Relaxed structures from a DFT study of these cases:
- HfCl4 adsorbed on a full inhibitor layer of ethanol (bound by EtOH → C2H5O* + ½ H2; 5.9 per nm²) on bare Mo(110)
- the reaction HfCl4 → HfCl3* + Cl* at a full inhibitor layer of ethanol (bound by EtOH → C2H5O* + ½ H2; 5.9 per nm²) on bare Mo(110)
- the reaction [C2H5O]* + HfCl4 → Cl* + [C2H5O]HfCl3 at a full inhibitor layer of ethanol (bound by EtOH → C2H5O* + ½ H2; 5.9 per nm²) on bare Mo(110)
- HfCl4 adsorbed on a full inhibitor layer of ethanol (bound by EtOH → C2H5O* + ½ H2; 5.9 per nm²), less one molecule per cell, on bare Mo(110)
- the reaction [C2H5O]* + HfCl4 → Cl* + [C2H5O]HfCl3 at a full inhibitor layer of ethanol (bound by EtOH → C2H5O* + ½ H2; 5.9 per nm²), less one molecule per cell, on bare Mo(110)
- the reaction HfCl4 → HfCl3* + Cl* at a full inhibitor layer of ethanol (bound by EtOH → C2H5O* + ½ H2; 5.9 per nm²), less one molecule per cell, on bare Mo(110)

They can include metastable forms and reference structures, such as a clean host or a free molecule. Learned potentials proposed many of the starting structures, and made any amorphous part.

A slab (C18Cl4H45HfMo88O9), relaxed in r2SCAN+rVV10 with the first 44 atoms held:
165
Lattice="12.9631 0 0 -6.1003 11.8623 0 0 0 30" pbc="T T F"
Mo 6.482 0 6
Mo 9.15 0.539 6
Mo 11.819 1.078 6
Mo 1.525 1.618 6
Mo 4.194 2.157 6
Mo 6.863 2.696 6
Mo 9.532 3.235 6
Mo -0.762 3.774 6
Mo 1.906 4.314 6
Mo 4.575 4.853 6
Mo 7.244 5.392 6
Mo -3.05 5.931 6
Mo -0.381 6.47 6
Mo 2.288 7.01 6
Mo 4.957 7.549 6
Mo 7.625 8.088 6
Mo -2.669 8.627 6
Mo 0 9.166 6
Mo 2.669 9.706 6
Mo 5.338 10.245 6
Mo -4.957 10.784 6
Mo -2.288 11.323 6
Mo 0 0 8.223
Mo 2.669 0.539 8.223
Mo 5.338 1.078 8.223
Mo 8.007 1.618 8.223
Mo 10.676 2.157 8.223
Mo 0.381 2.696 8.223
Mo 3.05 3.235 8.223
Mo 5.719 3.774 8.223
Mo 8.388 4.314 8.223
Mo -1.906 4.853 8.223
Mo 0.763 5.392 8.223
Mo 3.431 5.931 8.223
Mo 6.1 6.47 8.223
Mo 8.769 7.01 8.223
Mo -1.525 7.549 8.223
Mo 1.144 8.088 8.223
Mo 3.813 8.627 8.223
Mo 6.482 9.166 8.223
Mo -3.813 9.706 8.223
Mo -1.144 10.245 8.223
Mo 1.525 10.784 8.223
Mo 4.194 11.323 8.223
Mo 9.149 0.533 10.383
Mo 1.551 1.638 10.442
Mo 4.58 4.835 10.434
Mo 2.283 7.012 10.418
Mo 4.951 7.577 10.448
Mo -2.67 8.654 10.445
Mo 5.322 10.243 10.441
Mo -4.983 10.774 10.442
Mo 6.492 -0.001 10.464
Mo 11.818 1.088 10.456
Mo 4.186 2.175 10.457
Mo 6.876 2.694 10.457
Mo 9.532 3.224 10.464
Mo -0.754 3.788 10.482
Mo 1.918 4.326 10.454
Mo 7.249 5.397 10.465
Mo -3.05 5.93 10.475
Mo -0.38 6.475 10.468
Mo 7.639 8.1 10.471
Mo -0.009 9.159 10.512
Mo 2.669 9.703 10.463
Mo -2.275 11.314 10.5
Mo 0.055 0.062 12.508
Mo 5.693 3.731 12.503
Mo 8.792 6.993 12.549
Mo 2.607 0.498 12.566
Mo 8.013 1.716 12.618
Mo 10.642 2.06 12.569
Mo 0.414 2.762 12.639
Mo 0.779 5.507 12.613
Mo 3.528 5.926 12.589
Mo 6.149 6.511 12.598
Mo 3.81 8.593 12.611
Mo -1.132 10.222 12.643
Mo 1.527 10.92 12.598
Mo 4.176 11.34 12.599
Mo 5.303 1.105 12.707
Mo 2.963 3.197 12.746
Mo -1.966 4.783 12.707
Mo -1.578 7.507 12.701
Mo 1.272 8.133 12.688
Mo 6.529 9.167 12.723
Mo -3.818 9.735 12.74
Mo 8.401 4.34 12.756
O 3.577 1.559 14.144
O -1.238 3.091 14.05
O 7.662 6.017 14.102
O 4.781 9.853 14.056
O -0.035 11.408 14.085
O -2.124 9.07 14.167
O 7.612 3.054 14.279
O 7.788 9.367 14.417
Cl 4.215 4.47 14.609
Cl -0.852 5.953 14.562
H 6.752 11.016 15.067
Hf 2.525 6.471 15.151
Cl 1.087 8.415 15.22
H -4.48 11.101 15.263
H 10.048 0.095 15.395
H 2.043 1.151 15.424
H 7.038 7.437 15.418
C -5.331 10.427 15.357
C 3.129 1.192 15.465
C -1.327 2.9 15.478
C 8.268 3.049 15.546
C 7.377 6.4 15.465
C -2.555 9.09 15.544
H 3.41 9.468 15.521
C 4.42 9.869 15.454
C -0.115 11.606 15.508
H 3.494 0.179 15.648
H 0.044 1.273 15.559
H 8.874 2.14 15.617
H 8.968 3.889 15.579
H -3.498 8.549 15.55
H 7.984 0.454 15.687
H 5.52 0.718 15.663
H 10.771 2.268 15.674
H 0.79 2.875 15.767
H 6.536 5.787 15.799
H 9.501 6.396 15.826
H -2.783 10.134 15.775
H -1.494 3.879 15.936
H -0.77 10.84 15.921
C -0.078 2.26 16.008
H 5.077 9.168 15.964
H 1.7 10.614 16.113
C 4.446 11.252 16.067
C 1.233 11.592 16.171
O 3.98 7.06 16.262
H 5.445 11.626 16.268
C 8.575 6.282 16.394
H 4.619 2.349 16.542
H -1.382 7.496 16.471
C 3.556 2.115 16.584
H 3 3.05 16.581
H 6.628 3.965 16.622
C -1.678 8.527 16.642
H 6.671 2.205 16.715
C 7.288 3.101 16.696
H -0.783 9.109 16.843
C 7.518 9.971 16.801
Cl 1.475 5.195 16.919
H 8.613 5.333 16.922
H 6.724 9.239 16.947
H 3.898 11.233 17.013
H -0.135 2.16 17.096
H 8.541 7.075 17.144
H 7.226 0.003 17.225
H -4.514 9.533 17.158
H 7.298 10.837 17.433
H 3.355 1.609 17.534
C 4.546 7 17.543
H 5.599 7.31 17.483
H -2.294 8.548 17.549
H 7.828 3.155 17.645
H 4.534 5.958 17.894
H 3.813 8.926 18.184
C 3.793 7.886 18.517
H 2.753 7.564 18.587
H 4.244 7.834 19.511

A slab (C18H45Mo88O9), relaxed in r2SCAN+rVV10 with the first 44 atoms held:
160
Lattice="12.9631 0 0 -6.1003 11.8623 0 0 0 25" pbc="T T F"
Mo 6.482 0 6
Mo 9.15 0.539 6
Mo 11.819 1.078 6
Mo 1.525 1.618 6
Mo 4.194 2.157 6
Mo 6.863 2.696 6
Mo 9.532 3.235 6
Mo -0.762 3.774 6
Mo 1.906 4.314 6
Mo 4.575 4.853 6
Mo 7.244 5.392 6
Mo -3.05 5.931 6
Mo -0.381 6.47 6
Mo 2.288 7.01 6
Mo 4.957 7.549 6
Mo 7.625 8.088 6
Mo -2.669 8.627 6
Mo 0 9.166 6
Mo 2.669 9.706 6
Mo 5.338 10.245 6
Mo -4.957 10.784 6
Mo -2.288 11.323 6
Mo 0 0 8.223
Mo 2.669 0.539 8.223
Mo 5.338 1.078 8.223
Mo 8.007 1.618 8.223
Mo 10.676 2.157 8.223
Mo 0.381 2.696 8.223
Mo 3.05 3.235 8.223
Mo 5.719 3.774 8.223
Mo 8.388 4.314 8.223
Mo -1.906 4.853 8.223
Mo 0.763 5.392 8.223
Mo 3.431 5.931 8.223
Mo 6.1 6.47 8.223
Mo 8.769 7.01 8.223
Mo -1.525 7.549 8.223
Mo 1.144 8.088 8.223
Mo 3.813 8.627 8.223
Mo 6.482 9.166 8.223
Mo -3.813 9.706 8.223
Mo -1.144 10.245 8.223
Mo 1.525 10.784 8.223
Mo 4.194 11.323 8.223
Mo 1.536 1.597 10.436
Mo 4.187 2.166 10.445
Mo 9.54 3.221 10.45
Mo -0.752 3.775 10.446
Mo 1.902 4.302 10.445
Mo 4.576 4.869 10.447
Mo -2.676 8.628 10.437
Mo 2.683 9.729 10.431
Mo -4.971 10.768 10.444
Mo 9.151 0.535 10.466
Mo 11.823 1.06 10.456
Mo 6.863 2.699 10.456
Mo 7.265 5.407 10.452
Mo 9.895 5.941 10.461
Mo -0.382 6.463 10.472
Mo 2.282 7.005 10.472
Mo 4.943 7.549 10.454
Mo 7.609 8.079 10.504
Mo 0.011 9.166 10.479
Mo 5.325 10.252 10.469
Mo -2.265 11.335 10.475
Mo 0.392 11.859 10.461
Mo 5.729 3.748 12.524
Mo 1.201 8.125 12.55
Mo -0.004 0.128 12.648
Mo 2.556 0.478 12.594
Mo 7.949 1.663 12.599
Mo 10.562 2.2 12.569
Mo 0.268 2.708 12.605
Mo 3.113 3.232 12.605
Mo -1.897 4.831 12.568
Mo 3.412 5.82 12.605
Mo 3.865 8.581 12.628
Mo 6.537 9.138 12.58
Mo -3.741 9.779 12.611
Mo -1.205 10.191 12.595
Mo 1.571 10.843 12.649
Mo 5.391 1.128 12.733
Mo 8.391 4.38 12.725
Mo 0.808 5.425 12.714
Mo 6.091 6.392 12.707
Mo 8.879 7.048 12.683
Mo -1.527 7.518 12.661
Mo 4.171 11.208 12.673
O 3.578 1.588 14.074
O -0.37 4.248 14.07
O 7.724 5.976 14.128
O 4.423 6.95 14.101
O 0.175 7.044 14.093
O -0.142 11.321 14.075
O 9.044 2.65 14.156
O 8.022 8.921 14.156
O 5.663 11.359 14.284
H -5.117 10.645 15.246
H 11.38 1.271 15.259
H 6.826 2.074 15.428
H 1.467 7.907 15.435
C 7.981 9.574 15.432
C 11.788 0.273 15.473
H 9.162 1.111 15.48
C 3.194 1.541 15.452
H 2.102 1.598 15.473
C 8.951 2.184 15.504
C -0.698 4.221 15.457
C 4.173 6.715 15.492
C 0.593 7.245 15.452
C -0.26 11.315 15.505
H -1.59 3.595 15.56
C 7.702 6.07 15.552
H 3.173 6.277 15.582
H -2.868 9.665 15.617
H 3.556 3.633 15.748
H -3.154 6.374 15.699
H -0.128 0.431 15.767
H 5.611 0.47 15.829
H -0.975 5.235 15.753
H 4.89 5.966 15.844
H 0.931 6.282 15.847
H 7.407 7.091 15.812
H -0.924 8.704 15.784
H 3.599 8.751 15.838
H 1.298 9.859 15.773
H -1.111 10.685 15.774
H 3.479 0.568 15.864
H 9.32 4.698 15.88
H 6.923 5.389 15.913
H 1.825 11.526 15.944
H 7.101 9.212 15.974
C 7.596 2.443 16.11
H 0.557 2.612 16.112
H 9.739 2.662 16.1
H 1.362 4.183 16.085
C 9.048 5.722 16.132
C 3.809 2.683 16.228
H 5.288 8.41 16.191
C -3.72 9.354 16.226
C 1.01 10.837 16.159
H 4.897 2.608 16.257
H 7.416 3.507 16.26
C 0.422 3.675 16.307
C -0.512 7.831 16.289
C 4.278 8.005 16.262
H 3.951 11.132 16.252
H -1.327 7.122 16.436
H -3.579 8.31 16.502
C 4.932 11.46 16.598
H 5.468 10.584 16.964
H 7.507 1.935 17.074
H -3.745 9.958 17.138
H 9.042 5.833 17.22
H 0.879 10.77 17.242
H 3.429 2.689 17.253
H 4.031 7.854 17.317
H -0.132 8.132 17.269
H 10.899 0.292 17.433
H 0.187 3.808 17.366

A slab (C18Cl4H45HfMo88O9), relaxed in r2SCAN+rVV10 with the first 44 atoms held:
165
Lattice="12.9631 0 0 -6.1003 11.8623 0 0 0 30" pbc="T T F"
Mo 6.482 0 6
Mo 9.15 0.539 6
Mo 11.819 1.078 6
Mo 1.525 1.618 6
Mo 4.194 2.157 6
Mo 6.863 2.696 6
Mo 9.532 3.235 6
Mo -0.762 3.774 6
Mo 1.906 4.314 6
Mo 4.575 4.853 6
Mo 7.244 5.392 6
Mo -3.05 5.931 6
Mo -0.381 6.47 6
Mo 2.288 7.01 6
Mo 4.957 7.549 6
Mo 7.625 8.088 6
Mo -2.669 8.627 6
Mo 0 9.166 6
Mo 2.669 9.706 6
Mo 5.338 10.245 6
Mo -4.957 10.784 6
Mo -2.288 11.323 6
Mo 0 0 8.223
Mo 2.669 0.539 8.223
Mo 5.338 1.078 8.223
Mo 8.007 1.618 8.223
Mo 10.676 2.157 8.223
Mo 0.381 2.696 8.223
Mo 3.05 3.235 8.223
Mo 5.719 3.774 8.223
Mo 8.388 4.314 8.223
Mo -1.906 4.853 8.223
Mo 0.763 5.392 8.223
Mo 3.431 5.931 8.223
Mo 6.1 6.47 8.223
Mo 8.769 7.01 8.223
Mo -1.525 7.549 8.223
Mo 1.144 8.088 8.223
Mo 3.813 8.627 8.223
Mo 6.482 9.166 8.223
Mo -3.813 9.706 8.223
Mo -1.144 10.245 8.223
Mo 1.525 10.784 8.223
Mo 4.194 11.323 8.223
Mo 9.157 0.559 10.445
Mo 11.841 1.064 10.428
Mo 1.539 1.604 10.441
Mo 4.192 2.166 10.447
Mo 9.544 3.222 10.445
Mo -2.687 8.628 10.428
Mo 2.684 9.712 10.447
Mo 5.322 10.245 10.45
Mo -4.971 10.758 10.439
Mo 6.865 2.703 10.459
Mo -0.755 3.772 10.461
Mo 1.906 4.307 10.46
Mo 4.573 4.875 10.454
Mo 7.27 5.413 10.457
Mo 9.891 5.934 10.456
Mo -0.395 6.459 10.469
Mo 2.276 6.997 10.473
Mo 4.951 7.55 10.5
Mo 7.612 8.072 10.503
Mo -0.003 9.159 10.461
Mo -2.264 11.341 10.468
Mo 0.396 11.857 10.46
Mo 5.748 3.739 12.512
Mo 0.013 0.107 12.571
Mo 2.58 0.488 12.585
Mo 7.969 1.663 12.585
Mo 10.612 2.098 12.641
Mo 0.283 2.723 12.614
Mo 3.126 3.235 12.626
Mo -1.88 4.804 12.568
Mo -1.533 7.506 12.617
Mo 1.194 8.126 12.555
Mo 3.735 8.615 12.61
Mo -3.768 9.781 12.588
Mo -1.208 10.197 12.586
Mo 1.483 10.868 12.604
Mo 4.196 11.323 12.589
Mo 8.434 4.352 12.716
Mo 0.828 5.424 12.743
Mo 3.423 5.816 12.664
Mo 6.07 6.395 12.733
Mo 8.849 7.03 12.665
Mo 6.487 9.214 12.661
Mo 5.375 1.127 12.759
O 3.611 1.559 14.086
O 9.11 2.625 14.141
O -0.363 4.246 14.087
O 7.792 5.932 14.137
O 0.067 7.115 14.065
O 8.066 8.886 14.14
O -0.121 11.291 14.101
O 4.598 6.503 14.288
Cl 4.747 9.789 14.599
H 1.654 9.798 15.312
H -5.176 10.549 15.306
H 6.947 1.855 15.417
C 8.033 9.486 15.444
H 9.341 1.1 15.477
C 3.34 1.247 15.46
C 9.05 2.155 15.495
C -0.524 4.089 15.498
H -2.893 6.321 15.54
C 0.004 7.476 15.452
H -0.19 8.548 15.494
H -2.815 9.752 15.535
C -0.053 11.1 15.528
H 3.697 0.231 15.647
H 2.254 1.232 15.578
H -1.444 3.516 15.649
H 5.231 5.004 15.557
H 3.524 5.411 15.648
C 4.525 5.847 15.552
C 7.944 6.038 15.556
H 0.668 2.34 15.719
H 9.567 4.644 15.675
H 2.129 7.588 15.67
H 1.58 3.851 15.812
H 7.714 7.066 15.833
H -0.832 10.384 15.807
H -0.664 5.076 15.944
H -0.864 6.977 15.895
H 2.054 11.407 15.902
H 5.81 0.185 16.016
H 7.196 5.39 16.021
C 9.333 5.657 15.998
H 7.211 9.03 16.009
C 1.31 10.612 15.959
H 11.437 0.221 16.139
C 7.675 2.341 16.073
H 9.798 2.694 16.085
C 0.647 3.363 16.101
H 7.407 3.397 16.123
H 3.6 3.248 16.198
H 1.441 6.044 16.179
C 1.278 7.123 16.174
C -3.611 9.343 16.164
H 5.06 2.268 16.272
C 3.977 2.245 16.394
H -3.371 8.3 16.373
H 5.763 7.279 16.597
C 4.782 6.813 16.687
H 4.04 7.609 16.691
H 1.261 10.237 16.985
H 7.612 1.911 17.074
H 9.414 5.713 17.087
H -3.639 9.89 17.111
H 0.727 0.228 17.224
C 11.57 0.541 17.177
H 11.623 1.633 17.19
H 0.576 3.342 17.193
H 1.241 7.478 17.206
H 3.752 1.982 17.431
H 4.732 6.291 17.646
H 6.641 10.703 17.776
C 6.706 11.793 17.793
O 10.41 0.162 17.911
H -0.031 0.261 18.826
Cl 3.165 9.012 19.128
Cl 7.258 0.423 19.347
Hf 3.289 11.328 19.307
Cl 4.404 11.855 21.272

A slab (C16ClH40Mo88O8), relaxed in r2SCAN+rVV10 with the first 44 atoms held:
153
Lattice="12.9631 0 0 -6.1003 11.8623 0 0 0 30" pbc="T T F"
Mo 6.482 0 6
Mo 9.15 0.539 6
Mo 11.819 1.078 6
Mo 1.525 1.618 6
Mo 4.194 2.157 6
Mo 6.863 2.696 6
Mo 9.532 3.235 6
Mo -0.762 3.774 6
Mo 1.906 4.314 6
Mo 4.575 4.853 6
Mo 7.244 5.392 6
Mo -3.05 5.931 6
Mo -0.381 6.47 6
Mo 2.288 7.01 6
Mo 4.957 7.549 6
Mo 7.625 8.088 6
Mo -2.669 8.627 6
Mo 0 9.166 6
Mo 2.669 9.706 6
Mo 5.338 10.245 6
Mo -4.957 10.784 6
Mo -2.288 11.323 6
Mo 0 0 8.223
Mo 2.669 0.539 8.223
Mo 5.338 1.078 8.223
Mo 8.007 1.618 8.223
Mo 10.676 2.157 8.223
Mo 0.381 2.696 8.223
Mo 3.05 3.235 8.223
Mo 5.719 3.774 8.223
Mo 8.388 4.314 8.223
Mo -1.906 4.853 8.223
Mo 0.763 5.392 8.223
Mo 3.431 5.931 8.223
Mo 6.1 6.47 8.223
Mo 8.769 7.01 8.223
Mo -1.525 7.549 8.223
Mo 1.144 8.088 8.223
Mo 3.813 8.627 8.223
Mo 6.482 9.166 8.223
Mo -3.813 9.706 8.223
Mo -1.144 10.245 8.223
Mo 1.525 10.784 8.223
Mo 4.194 11.323 8.223
Mo 9.15 0.561 10.434
Mo 11.84 1.065 10.426
Mo 1.539 1.605 10.439
Mo 4.191 2.166 10.449
Mo 4.572 4.874 10.449
Mo 7.262 5.405 10.446
Mo -2.68 8.632 10.423
Mo 2.684 9.719 10.436
Mo -4.974 10.755 10.443
Mo 6.865 2.704 10.459
Mo 9.542 3.221 10.452
Mo -0.755 3.775 10.458
Mo 1.904 4.305 10.45
Mo 9.891 5.936 10.462
Mo -0.384 6.463 10.465
Mo 2.293 7.01 10.482
Mo 4.959 7.566 10.511
Mo 7.616 8.082 10.506
Mo 0.004 9.161 10.465
Mo 5.315 10.24 10.455
Mo -2.268 11.331 10.476
Mo 0.396 11.859 10.462
Mo 5.747 3.748 12.524
Mo 0.013 0.111 12.57
Mo 2.574 0.481 12.588
Mo 7.972 1.667 12.592
Mo 10.614 2.119 12.628
Mo 0.292 2.729 12.611
Mo 3.124 3.23 12.618
Mo -1.868 4.807 12.569
Mo 3.424 5.825 12.613
Mo 8.879 7.019 12.613
Mo -1.52 7.507 12.61
Mo 1.217 8.132 12.573
Mo -3.767 9.779 12.629
Mo -1.209 10.193 12.589
Mo 1.505 10.856 12.608
Mo 4.18 11.317 12.567
Mo 8.401 4.353 12.733
Mo 0.832 5.425 12.735
Mo 6.128 6.369 12.705
Mo 3.765 8.593 12.721
Mo 6.538 9.256 12.683
Mo 5.388 1.126 12.751
O 3.611 1.572 14.067
O 9.128 2.625 14.149
O -0.351 4.254 14.083
O 7.803 5.989 14.138
O 4.519 6.801 14.145
O 0.059 7.139 14.078
O -0.127 11.296 14.09
O 8.012 9.055 14.245
Cl 4.788 9.932 14.596
H -5.15 10.799 15.327
C -0.077 7.529 15.449
H 9.428 1.113 15.49
C 3.345 1.418 15.467
H 7.017 1.903 15.507
C 9.128 2.166 15.508
C -0.574 4.139 15.49
H 5.103 5.397 15.519
C 4.417 6.251 15.47
H -0.269 8.604 15.459
C -4.962 9.728 15.505
H 1.585 9.796 15.475
C -0.067 11.179 15.521
H 2.261 1.428 15.593
H -1.551 3.665 15.612
H 3.406 5.847 15.582
C 7.895 6.139 15.556
H -2.946 6.406 15.582
H -2.834 9.889 15.587
H 2.055 11.467 15.721
H 3.7 0.43 15.773
H 0.444 2.287 15.777
H 9.5 4.738 15.802
H 7.66 7.18 15.787
H 2.027 7.65 15.781
H -0.847 10.481 15.84
H 3.643 3.494 15.909
H 1.478 3.718 15.945
H -0.634 5.142 15.913
H -0.969 7.042 15.857
H 5.795 0.292 15.952
H 7.128 5.503 16.009
C 1.299 10.725 15.974
C 7.777 2.356 16.147
H 5.081 2.508 16.146
H 9.898 2.712 16.062
C 9.266 5.771 16.058
H 7.164 9.34 16.097
C 0.489 3.31 16.158
H 7.531 3.415 16.245
C 1.154 7.19 16.248
C -3.648 9.54 16.228
C 3.997 2.523 16.262
H 1.317 6.111 16.284
H 5.704 7.695 16.429
H -3.464 8.489 16.46
C 4.714 7.258 16.555
H 3.991 8.073 16.556
H 7.748 1.891 17.136
H 9.321 5.889 17.144
H 1.308 10.565 17.057
H 0.333 3.295 17.24
H -3.644 10.111 17.161
H 3.753 2.422 17.323
H 1.06 7.566 17.27
H 4.677 6.758 17.527

A molecule (C2Cl3H5HfO), relaxed in r2SCAN+rVV10:
12
C2Cl3H5HfO
C 1.166 1.395 0.376
C 0.173 1.026 -0.703
O -0.432 -0.221 -0.417
H 0.67 1.475 1.343
H 1.627 2.356 0.145
H 1.953 0.643 0.447
H -0.621 1.773 -0.781
H 0.661 0.945 -1.678
Hf -1.103 -1.862 0.146
Cl 0.691 -3.283 0.552
Cl -2.319 -1.521 2.098
Cl -2.468 -2.726 -1.527

A slab (C16Cl4H40HfMo88O8), relaxed in r2SCAN+rVV10 with the first 44 atoms held:
157
Lattice="12.9631 0 0 -6.1003 11.8623 0 0 0 27.5" pbc="T T F"
Mo 6.482 0 6
Mo 9.15 0.539 6
Mo 11.819 1.078 6
Mo 1.525 1.618 6
Mo 4.194 2.157 6
Mo 6.863 2.696 6
Mo 9.532 3.235 6
Mo -0.762 3.774 6
Mo 1.906 4.314 6
Mo 4.575 4.853 6
Mo 7.244 5.392 6
Mo -3.05 5.931 6
Mo -0.381 6.47 6
Mo 2.288 7.01 6
Mo 4.957 7.549 6
Mo 7.625 8.088 6
Mo -2.669 8.627 6
Mo 0 9.166 6
Mo 2.669 9.706 6
Mo 5.338 10.245 6
Mo -4.957 10.784 6
Mo -2.288 11.323 6
Mo 0 0 8.223
Mo 2.669 0.539 8.223
Mo 5.338 1.078 8.223
Mo 8.007 1.618 8.223
Mo 10.676 2.157 8.223
Mo 0.381 2.696 8.223
Mo 3.05 3.235 8.223
Mo 5.719 3.774 8.223
Mo 8.388 4.314 8.223
Mo -1.906 4.853 8.223
Mo 0.763 5.392 8.223
Mo 3.431 5.931 8.223
Mo 6.1 6.47 8.223
Mo 8.769 7.01 8.223
Mo -1.525 7.549 8.223
Mo 1.144 8.088 8.223
Mo 3.813 8.627 8.223
Mo 6.482 9.166 8.223
Mo -3.813 9.706 8.223
Mo -1.144 10.245 8.223
Mo 1.525 10.784 8.223
Mo 4.194 11.323 8.223
Mo 9.151 0.525 10.448
Mo 1.534 1.593 10.445
Mo 4.183 2.167 10.447
Mo 6.858 2.69 10.449
Mo 9.541 3.212 10.429
Mo 1.896 4.308 10.444
Mo 9.902 5.931 10.448
Mo 2.691 9.726 10.421
Mo 11.821 1.054 10.466
Mo -0.749 3.782 10.455
Mo 4.57 4.873 10.451
Mo 7.266 5.397 10.457
Mo -0.388 6.463 10.483
Mo 2.279 7.006 10.471
Mo 4.942 7.547 10.452
Mo 7.607 8.073 10.512
Mo -2.685 8.617 10.451
Mo 0.009 9.168 10.475
Mo 5.334 10.254 10.466
Mo -4.961 10.774 10.455
Mo -2.262 11.341 10.48
Mo 0.395 11.861 10.462
Mo 10.564 2.152 12.525
Mo 5.727 3.723 12.542
Mo 1.197 8.134 12.548
Mo 2.563 0.49 12.618
Mo 7.999 1.713 12.579
Mo 0.302 2.715 12.607
Mo 3.101 3.241 12.612
Mo 8.351 4.378 12.644
Mo -1.98 4.789 12.594
Mo 3.389 5.82 12.614
Mo 3.878 8.599 12.615
Mo 6.54 9.128 12.573
Mo -3.728 9.791 12.617
Mo -1.195 10.204 12.595
Mo 1.565 10.839 12.62
Mo -0.011 0.126 12.676
Mo 5.372 1.145 12.737
Mo 0.785 5.436 12.712
Mo 6.059 6.381 12.711
Mo -1.565 7.506 12.657
Mo 4.171 11.206 12.69
Mo 8.876 7.053 12.756
O -0.403 4.254 14.041
O 3.628 1.603 14.079
O 7.689 5.848 14.132
O 4.382 6.983 14.091
O 0.111 7.093 14.073
O 8.125 8.719 14.072
O -0.06 11.325 14.055
O 5.555 11.512 14.316
H 10.857 1.402 15.076
H -1.39 8.792 15.321
C 11.463 0.537 15.41
C 0.312 7.489 15.441
H 7.95 0.647 15.542
C 3.464 1.604 15.5
C -0.622 4.231 15.459
C 7.541 5.506 15.52
C 4.149 6.89 15.505
H 1.117 8.235 15.461
C 8.223 8.78 15.505
C 0.141 11.209 15.473
H 3.439 3.747 15.644
H 9.134 4.069 15.605
H 6.757 4.739 15.568
H 0.72 10.296 15.646
H -3.464 10.508 15.605
H 12.439 0.934 15.723
H 2.399 1.449 15.706
H -1.409 3.495 15.654
H -1.005 5.212 15.75
H 3.143 6.477 15.651
H 3.496 8.92 15.744
H -5.191 10.877 15.689
H 6.416 1.465 15.837
H -3.961 8.071 15.806
H 4.006 0.746 15.91
H 0.99 2.894 15.892
H 5.025 3.032 15.915
H 4.866 6.176 15.92
H 7.269 8.438 15.914
H 5.233 8.706 15.894
H -0.838 11.08 15.949
C 6.973 0.546 16.024
H 1.433 4.598 15.975
H 9.628 5.722 15.997
H 0.66 6.621 16.007
C -0.966 8.052 16.013
C -4.424 10.168 16.006
C 3.957 2.9 16.101
C 8.827 4.988 16.113
H 7.189 6.393 16.054
C 4.269 8.253 16.137
C 0.641 3.881 16.2
H -1.714 7.273 16.164
H 3.724 11.273 16.218
C 4.67 11.702 16.558
H -0.775 8.564 16.961
H 5.29 10.896 16.955
H 7.121 0.431 17.101
H -4.369 10.156 17.098
H 3.779 2.91 17.179
H 8.688 4.781 17.177
H 4.168 8.192 17.222
H 0.457 3.875 17.277
H 10.563 0.548 17.364
Cl -1.535 5.745 18.803
Cl 1.539 8.002 18.764
Cl -1.919 9.504 19.412
Hf -0.558 7.649 19.686
Cl -0.277 7.309 21.945
